Relaxed structures from a DFT study of SiN(C(CH3)(NCH3))(CH3) adsorbed on Ir(111)

They can include metastable forms and reference structures, such as a clean host or a free molecule. Learned potentials proposed many of the starting structures, and made any amorphous part.

A slab (C4H9Ir96N2Si), relaxed in rev-vdW-DF2 with the first 64 atoms held:
112
Lattice="10.9144 0 0 -5.4572 9.4522 0 0 0 32.5" pbc="T T F"
Ir 1.364 0.788 6
Ir 4.093 0.788 6
Ir 6.822 0.788 6
Ir 9.55 0.788 6
Ir 0 3.151 6
Ir 2.729 3.151 6
Ir 5.457 3.151 6
Ir 8.186 3.151 6
Ir -1.364 5.514 6
Ir 1.364 5.514 6
Ir 4.093 5.514 6
Ir 6.822 5.514 6
Ir -2.729 7.877 6
Ir 0 7.877 6
Ir 2.729 7.877 6
Ir 5.457 7.877 6
Ir 0 0 8.228
Ir 2.729 0 8.228
Ir 5.457 0 8.228
Ir 8.186 0 8.228
Ir -1.364 2.363 8.228
Ir 1.364 2.363 8.228
Ir 4.093 2.363 8.228
Ir 6.822 2.363 8.228
Ir -2.729 4.726 8.228
Ir 0 4.726 8.228
Ir 2.729 4.726 8.228
Ir 5.457 4.726 8.228
Ir -4.093 7.089 8.228
Ir -1.364 7.089 8.228
Ir 1.364 7.089 8.228
Ir 4.093 7.089 8.228
Ir 0 1.575 10.456
Ir 2.729 1.575 10.456
Ir 5.457 1.575 10.456
Ir 8.186 1.575 10.456
Ir -1.364 3.938 10.456
Ir 1.364 3.938 10.456
Ir 4.093 3.938 10.456
Ir 6.822 3.938 10.456
Ir -2.729 6.301 10.456
Ir 0 6.301 10.456
Ir 2.729 6.301 10.456
Ir 5.457 6.301 10.456
Ir -4.093 8.665 10.456
Ir -1.364 8.665 10.456
Ir 1.364 8.665 10.456
Ir 4.093 8.665 10.456
Ir 1.364 0.788 12.684
Ir 4.093 0.788 12.684
Ir 6.822 0.788 12.684
Ir 9.55 0.788 12.684
Ir 0 3.151 12.684
Ir 2.729 3.151 12.684
Ir 5.457 3.151 12.684
Ir 8.186 3.151 12.684
Ir -1.364 5.514 12.684
Ir 1.364 5.514 12.684
Ir 4.093 5.514 12.684
Ir 6.822 5.514 12.684
Ir -2.729 7.877 12.684
Ir 0 7.877 12.684
Ir 2.729 7.877 12.684
Ir 5.457 7.877 12.684
Ir 5.462 0.021 14.93
Ir 6.808 2.349 14.924
Ir -1.361 2.357 14.893
Ir 1.373 2.36 14.893
Ir 4.122 2.356 14.937
Ir -2.723 4.735 14.871
Ir 0.004 4.723 14.895
Ir 2.731 4.736 14.879
Ir 5.461 4.713 14.913
Ir -1.365 7.09 14.899
Ir 1.371 7.091 14.904
Ir 4.107 7.069 14.914
Ir 6.815 7.063 14.919
Ir 2.733 9.45 14.902
Ir 5.461 9.44 14.894
Ir -2.725 9.451 14.901
Ir 2.711 1.544 17.085
Ir 8.229 1.541 17.085
Ir 0.015 1.557 17.075
Ir -1.325 3.934 17.079
Ir 1.351 3.929 17.076
Ir 3.964 3.887 17.102
Ir 6.983 3.871 17.078
Ir -2.685 6.303 17.082
Ir 0.009 6.296 17.079
Ir 2.703 6.311 17.076
Ir -4.087 8.653 17.084
Ir -1.365 8.653 17.067
Ir 1.395 8.653 17.077
Ir 4.113 8.654 17.09
Ir 5.469 6.338 17.201
Ir 5.467 1.593 17.334
Si 5.479 4.511 18.68
H -1.003 9.131 19.331
N 5.475 1.507 19.485
H 0.688 8.963 19.849
C 5.241 0.135 19.959
N 5.73 3.751 20.252
C 5.747 2.392 20.434
H 4.875 0.102 20.994
H 5.863 5.7 20.985
C 6.049 4.678 21.346
H 7.109 4.619 21.638
H 6.64 0.957 21.779
C 6.131 1.925 21.821
H 5.411 4.508 22.225
H 6.816 2.639 22.289
H 5.252 1.828 22.478

A slab (C4H9Ir96N2Si), relaxed in rev-vdW-DF2 with the first 64 atoms held:
112
Lattice="10.9144 0 0 -5.4572 9.4522 0 0 0 32.5" pbc="T T F"
Ir 1.364 0.788 6
Ir 4.093 0.788 6
Ir 6.822 0.788 6
Ir 9.55 0.788 6
Ir 0 3.151 6
Ir 2.729 3.151 6
Ir 5.457 3.151 6
Ir 8.186 3.151 6
Ir -1.364 5.514 6
Ir 1.364 5.514 6
Ir 4.093 5.514 6
Ir 6.822 5.514 6
Ir -2.729 7.877 6
Ir 0 7.877 6
Ir 2.729 7.877 6
Ir 5.457 7.877 6
Ir 0 0 8.228
Ir 2.729 0 8.228
Ir 5.457 0 8.228
Ir 8.186 0 8.228
Ir -1.364 2.363 8.228
Ir 1.364 2.363 8.228
Ir 4.093 2.363 8.228
Ir 6.822 2.363 8.228
Ir -2.729 4.726 8.228
Ir 0 4.726 8.228
Ir 2.729 4.726 8.228
Ir 5.457 4.726 8.228
Ir -4.093 7.089 8.228
Ir -1.364 7.089 8.228
Ir 1.364 7.089 8.228
Ir 4.093 7.089 8.228
Ir 0 1.575 10.456
Ir 2.729 1.575 10.456
Ir 5.457 1.575 10.456
Ir 8.186 1.575 10.456
Ir -1.364 3.938 10.456
Ir 1.364 3.938 10.456
Ir 4.093 3.938 10.456
Ir 6.822 3.938 10.456
Ir -2.729 6.301 10.456
Ir 0 6.301 10.456
Ir 2.729 6.301 10.456
Ir 5.457 6.301 10.456
Ir -4.093 8.665 10.456
Ir -1.364 8.665 10.456
Ir 1.364 8.665 10.456
Ir 4.093 8.665 10.456
Ir 1.364 0.788 12.684
Ir 4.093 0.788 12.684
Ir 6.822 0.788 12.684
Ir 9.55 0.788 12.684
Ir 0 3.151 12.684
Ir 2.729 3.151 12.684
Ir 5.457 3.151 12.684
Ir 8.186 3.151 12.684
Ir -1.364 5.514 12.684
Ir 1.364 5.514 12.684
Ir 4.093 5.514 12.684
Ir 6.822 5.514 12.684
Ir -2.729 7.877 12.684
Ir 0 7.877 12.684
Ir 2.729 7.877 12.684
Ir 5.457 7.877 12.684
Ir 0.004 -0.001 14.9
Ir 2.728 0.001 14.901
Ir 5.461 0 14.894
Ir -1.352 2.366 14.894
Ir 1.383 2.382 14.918
Ir 4.088 2.358 14.878
Ir 6.827 2.363 14.892
Ir -2.726 4.724 14.903
Ir 0.024 4.724 14.915
Ir 2.741 4.728 14.912
Ir 5.46 4.743 14.932
Ir -1.365 7.083 14.9
Ir 1.353 7.083 14.871
Ir 4.116 7.069 14.928
Ir 6.805 7.076 14.93
Ir 2.737 9.446 14.894
Ir 2.747 1.535 17.082
Ir 5.482 1.542 17.077
Ir 0.013 1.576 17.085
Ir 8.21 1.57 17.075
Ir 4.231 3.834 17.101
Ir -1.346 3.927 17.089
Ir 6.876 3.913 17.084
Ir -2.707 6.288 17.071
Ir -0.017 6.321 17.075
Ir 2.708 6.439 17.078
Ir -4.088 8.678 17.073
Ir -1.356 8.659 17.078
Ir 1.366 8.678 17.076
Ir 4.114 8.689 17.086
Ir 1.335 3.914 17.202
Ir 5.449 6.281 17.332
Si 2.924 4.813 18.681
H -3.295 6.343 19.335
N 5.525 6.322 19.481
H -3.991 7.899 19.841
C 6.83 6.804 19.958
N 3.452 5.427 20.249
C 4.618 6.124 20.429
H 1.691 4.581 20.986
H 7.036 6.509 20.996
C 2.481 5.26 21.34
H 2 6.212 21.612
C 4.823 6.705 21.811
H 5.424 7.618 21.765
H 2.943 4.809 22.229
H 3.859 6.964 22.261
H 5.324 5.993 22.486

A slab (C4H9Ir96N2Si), relaxed in rev-vdW-DF2 with the first 64 atoms held:
112
Lattice="10.9144 0 0 -5.4572 9.4522 0 0 0 32.5" pbc="T T F"
Ir 1.364 0.788 6
Ir 4.093 0.788 6
Ir 6.822 0.788 6
Ir 9.55 0.788 6
Ir 0 3.151 6
Ir 2.729 3.151 6
Ir 5.457 3.151 6
Ir 8.186 3.151 6
Ir -1.364 5.514 6
Ir 1.364 5.514 6
Ir 4.093 5.514 6
Ir 6.822 5.514 6
Ir -2.729 7.877 6
Ir 0 7.877 6
Ir 2.729 7.877 6
Ir 5.457 7.877 6
Ir 0 0 8.228
Ir 2.729 0 8.228
Ir 5.457 0 8.228
Ir 8.186 0 8.228
Ir -1.364 2.363 8.228
Ir 1.364 2.363 8.228
Ir 4.093 2.363 8.228
Ir 6.822 2.363 8.228
Ir -2.729 4.726 8.228
Ir 0 4.726 8.228
Ir 2.729 4.726 8.228
Ir 5.457 4.726 8.228
Ir -4.093 7.089 8.228
Ir -1.364 7.089 8.228
Ir 1.364 7.089 8.228
Ir 4.093 7.089 8.228
Ir 0 1.575 10.456
Ir 2.729 1.575 10.456
Ir 5.457 1.575 10.456
Ir 8.186 1.575 10.456
Ir -1.364 3.938 10.456
Ir 1.364 3.938 10.456
Ir 4.093 3.938 10.456
Ir 6.822 3.938 10.456
Ir -2.729 6.301 10.456
Ir 0 6.301 10.456
Ir 2.729 6.301 10.456
Ir 5.457 6.301 10.456
Ir -4.093 8.665 10.456
Ir -1.364 8.665 10.456
Ir 1.364 8.665 10.456
Ir 4.093 8.665 10.456
Ir 1.364 0.788 12.684
Ir 4.093 0.788 12.684
Ir 6.822 0.788 12.684
Ir 9.55 0.788 12.684
Ir 0 3.151 12.684
Ir 2.729 3.151 12.684
Ir 5.457 3.151 12.684
Ir 8.186 3.151 12.684
Ir -1.364 5.514 12.684
Ir 1.364 5.514 12.684
Ir 4.093 5.514 12.684
Ir 6.822 5.514 12.684
Ir -2.729 7.877 12.684
Ir 0 7.877 12.684
Ir 2.729 7.877 12.684
Ir 5.457 7.877 12.684
Ir 8.184 0.001 14.921
Ir 4.117 2.344 14.93
Ir 6.81 2.346 14.919
Ir 9.55 2.346 14.901
Ir 1.363 2.354 14.893
Ir -2.725 4.718 14.888
Ir 0.004 4.724 14.89
Ir 2.734 4.726 14.89
Ir 5.462 4.721 14.9
Ir -4.092 7.086 14.893
Ir -1.357 7.089 14.889
Ir 1.374 7.115 14.93
Ir 4.091 7.093 14.889
Ir 5.447 9.447 14.905
Ir -2.726 9.45 14.894
Ir 0.011 9.45 14.919
Ir 0.032 1.581 17.083
Ir 2.714 1.562 17.074
Ir 8.205 1.672 17.139
Ir 1.375 3.932 17.075
Ir 4.094 3.946 17.067
Ir -1.344 3.952 17.076
Ir 6.838 3.961 17.072
Ir -2.717 6.29 17.079
Ir -0.002 6.279 17.069
Ir 2.745 6.263 17.067
Ir 5.47 6.287 17.081
Ir -4.071 8.649 17.08
Ir -1.391 8.634 17.063
Ir 5.453 1.574 17.198
Ir 1.335 8.627 17.182
Ir 4.173 8.606 17.163
Si 8.562 0.239 18.927
N 5.465 1.341 19.271
N 1.315 8.831 19.339
H 4.914 3.344 19.497
H 2.363 7.029 19.583
C 5.858 0.269 19.918
C 4.772 2.393 20.03
H 0.634 6.913 19.974
H 3.689 2.192 20.073
C 1.526 7.554 20.063
H 5.186 2.5 21.043
H 1.779 7.726 21.119
C -0.064 9.432 21.319
H -0.374 8.382 21.395
H 4.537 0.599 21.593
H 6.199 0.142 22.054

A slab (C4H9Ir96N2Si), relaxed in rev-vdW-DF2 with the first 64 atoms held:
112
Lattice="10.9144 0 0 -5.4572 9.4522 0 0 0 32.5" pbc="T T F"
Ir 1.364 0.788 6
Ir 4.093 0.788 6
Ir 6.822 0.788 6
Ir 9.55 0.788 6
Ir 0 3.151 6
Ir 2.729 3.151 6
Ir 5.457 3.151 6
Ir 8.186 3.151 6
Ir -1.364 5.514 6
Ir 1.364 5.514 6
Ir 4.093 5.514 6
Ir 6.822 5.514 6
Ir -2.729 7.877 6
Ir 0 7.877 6
Ir 2.729 7.877 6
Ir 5.457 7.877 6
Ir 0 0 8.228
Ir 2.729 0 8.228
Ir 5.457 0 8.228
Ir 8.186 0 8.228
Ir -1.364 2.363 8.228
Ir 1.364 2.363 8.228
Ir 4.093 2.363 8.228
Ir 6.822 2.363 8.228
Ir -2.729 4.726 8.228
Ir 0 4.726 8.228
Ir 2.729 4.726 8.228
Ir 5.457 4.726 8.228
Ir -4.093 7.089 8.228
Ir -1.364 7.089 8.228
Ir 1.364 7.089 8.228
Ir 4.093 7.089 8.228
Ir 0 1.575 10.456
Ir 2.729 1.575 10.456
Ir 5.457 1.575 10.456
Ir 8.186 1.575 10.456
Ir -1.364 3.938 10.456
Ir 1.364 3.938 10.456
Ir 4.093 3.938 10.456
Ir 6.822 3.938 10.456
Ir -2.729 6.301 10.456
Ir 0 6.301 10.456
Ir 2.729 6.301 10.456
Ir 5.457 6.301 10.456
Ir -4.093 8.665 10.456
Ir -1.364 8.665 10.456
Ir 1.364 8.665 10.456
Ir 4.093 8.665 10.456
Ir 1.364 0.788 12.684
Ir 4.093 0.788 12.684
Ir 6.822 0.788 12.684
Ir 9.55 0.788 12.684
Ir 0 3.151 12.684
Ir 2.729 3.151 12.684
Ir 5.457 3.151 12.684
Ir 8.186 3.151 12.684
Ir -1.364 5.514 12.684
Ir 1.364 5.514 12.684
Ir 4.093 5.514 12.684
Ir 6.822 5.514 12.684
Ir -2.729 7.877 12.684
Ir 0 7.877 12.684
Ir 2.729 7.877 12.684
Ir 5.457 7.877 12.684
Ir 2.733 0.006 14.903
Ir 5.463 -0.001 14.907
Ir -1.356 2.362 14.895
Ir 1.382 2.371 14.908
Ir 4.092 2.369 14.9
Ir 6.825 2.361 14.897
Ir -2.725 4.721 14.907
Ir 0.013 4.729 14.899
Ir 2.733 4.724 14.922
Ir 5.452 4.725 14.899
Ir -1.358 7.085 14.906
Ir 1.369 7.076 14.9
Ir 4.095 7.07 14.908
Ir 6.818 7.083 14.903
Ir 2.734 9.445 14.896
Ir -5.455 9.451 14.905
Ir 2.743 1.542 17.082
Ir 0.006 1.561 17.085
Ir 5.478 1.558 17.087
Ir 8.202 1.566 17.078
Ir -1.36 3.925 17.083
Ir 6.847 3.93 17.087
Ir -2.72 6.295 17.085
Ir -0.018 6.312 17.078
Ir 5.494 6.306 17.082
Ir -4.081 8.658 17.083
Ir -1.355 8.66 17.085
Ir 1.379 8.666 17.084
Ir 4.107 8.665 17.085
Ir 1.304 3.898 17.154
Ir 4.189 3.884 17.157
Ir 2.733 6.372 17.155
Si 2.766 4.692 18.809
H 0.792 6.379 20.086
H 0.091 4.756 20.217
H 4.815 3.891 20.306
N 2.866 4.655 20.525
C 0.585 5.557 20.792
C 4.122 4.158 21.116
C 1.855 5.053 21.424
H -0.118 5.924 21.547
H 3.922 3.276 21.738
H 4.571 4.934 21.75
N 2.11 4.941 22.672
H 0.209 4.704 23.598
H 0.815 6.381 23.567
C 1.12 5.324 23.66
H 1.548 5.187 24.662

A slab (C4H9Ir96N2Si), relaxed in rev-vdW-DF2 with the first 64 atoms held:
112
Lattice="10.9144 0 0 -5.4572 9.4522 0 0 0 32.5" pbc="T T F"
Ir 1.364 0.788 6
Ir 4.093 0.788 6
Ir 6.822 0.788 6
Ir 9.55 0.788 6
Ir 0 3.151 6
Ir 2.729 3.151 6
Ir 5.457 3.151 6
Ir 8.186 3.151 6
Ir -1.364 5.514 6
Ir 1.364 5.514 6
Ir 4.093 5.514 6
Ir 6.822 5.514 6
Ir -2.729 7.877 6
Ir 0 7.877 6
Ir 2.729 7.877 6
Ir 5.457 7.877 6
Ir 0 0 8.228
Ir 2.729 0 8.228
Ir 5.457 0 8.228
Ir 8.186 0 8.228
Ir -1.364 2.363 8.228
Ir 1.364 2.363 8.228
Ir 4.093 2.363 8.228
Ir 6.822 2.363 8.228
Ir -2.729 4.726 8.228
Ir 0 4.726 8.228
Ir 2.729 4.726 8.228
Ir 5.457 4.726 8.228
Ir -4.093 7.089 8.228
Ir -1.364 7.089 8.228
Ir 1.364 7.089 8.228
Ir 4.093 7.089 8.228
Ir 0 1.575 10.456
Ir 2.729 1.575 10.456
Ir 5.457 1.575 10.456
Ir 8.186 1.575 10.456
Ir -1.364 3.938 10.456
Ir 1.364 3.938 10.456
Ir 4.093 3.938 10.456
Ir 6.822 3.938 10.456
Ir -2.729 6.301 10.456
Ir 0 6.301 10.456
Ir 2.729 6.301 10.456
Ir 5.457 6.301 10.456
Ir -4.093 8.665 10.456
Ir -1.364 8.665 10.456
Ir 1.364 8.665 10.456
Ir 4.093 8.665 10.456
Ir 1.364 0.788 12.684
Ir 4.093 0.788 12.684
Ir 6.822 0.788 12.684
Ir 9.55 0.788 12.684
Ir 0 3.151 12.684
Ir 2.729 3.151 12.684
Ir 5.457 3.151 12.684
Ir 8.186 3.151 12.684
Ir -1.364 5.514 12.684
Ir 1.364 5.514 12.684
Ir 4.093 5.514 12.684
Ir 6.822 5.514 12.684
Ir -2.729 7.877 12.684
Ir 0 7.877 12.684
Ir 2.729 7.877 12.684
Ir 5.457 7.877 12.684
Ir -1.361 2.358 14.899
Ir 1.371 2.377 14.905
Ir 4.102 2.361 14.899
Ir 6.831 2.351 14.89
Ir -2.727 4.729 14.888
Ir 0.006 4.736 14.89
Ir 2.729 4.716 14.886
Ir 5.45 4.712 14.918
Ir -4.092 7.095 14.896
Ir -1.364 7.103 14.885
Ir 1.365 7.076 14.915
Ir 4.074 7.067 14.93
Ir -5.454 9.45 14.902
Ir 0.015 9.429 14.921
Ir 2.73 9.425 14.909
Ir 2.739 0.043 14.951
Ir 5.529 1.524 17.072
Ir -0.004 1.554 17.081
Ir 8.21 1.555 17.081
Ir -1.375 3.915 17.073
Ir 1.304 3.94 17.102
Ir 4.197 3.877 17.113
Ir 6.863 3.925 17.073
Ir -2.731 6.297 17.074
Ir -0.102 6.257 17.117
Ir 5.506 6.298 17.075
Ir -4.078 8.671 17.088
Ir -1.372 8.669 17.088
Ir 4.139 8.657 17.086
Ir 2.746 1.628 17.2
Ir 2.834 6.225 17.156
Ir 1.395 8.662 17.196
N 3.224 3.182 18.814
Si 1.205 6.925 18.904
C 2.077 4.091 19.042
N 2.504 5.553 19.177
H 4.718 1.944 19.621
H 4.527 5.412 19.834
C 3.907 2.592 19.982
H 0.878 2.625 20.071
C 1.163 3.682 20.181
H 0.244 4.283 20.151
C 3.571 5.855 20.154
H 3.706 6.945 20.201
H 3.202 1.982 20.567
H 4.339 3.372 20.627
H 1.643 3.82 21.166
H 3.288 5.482 21.152
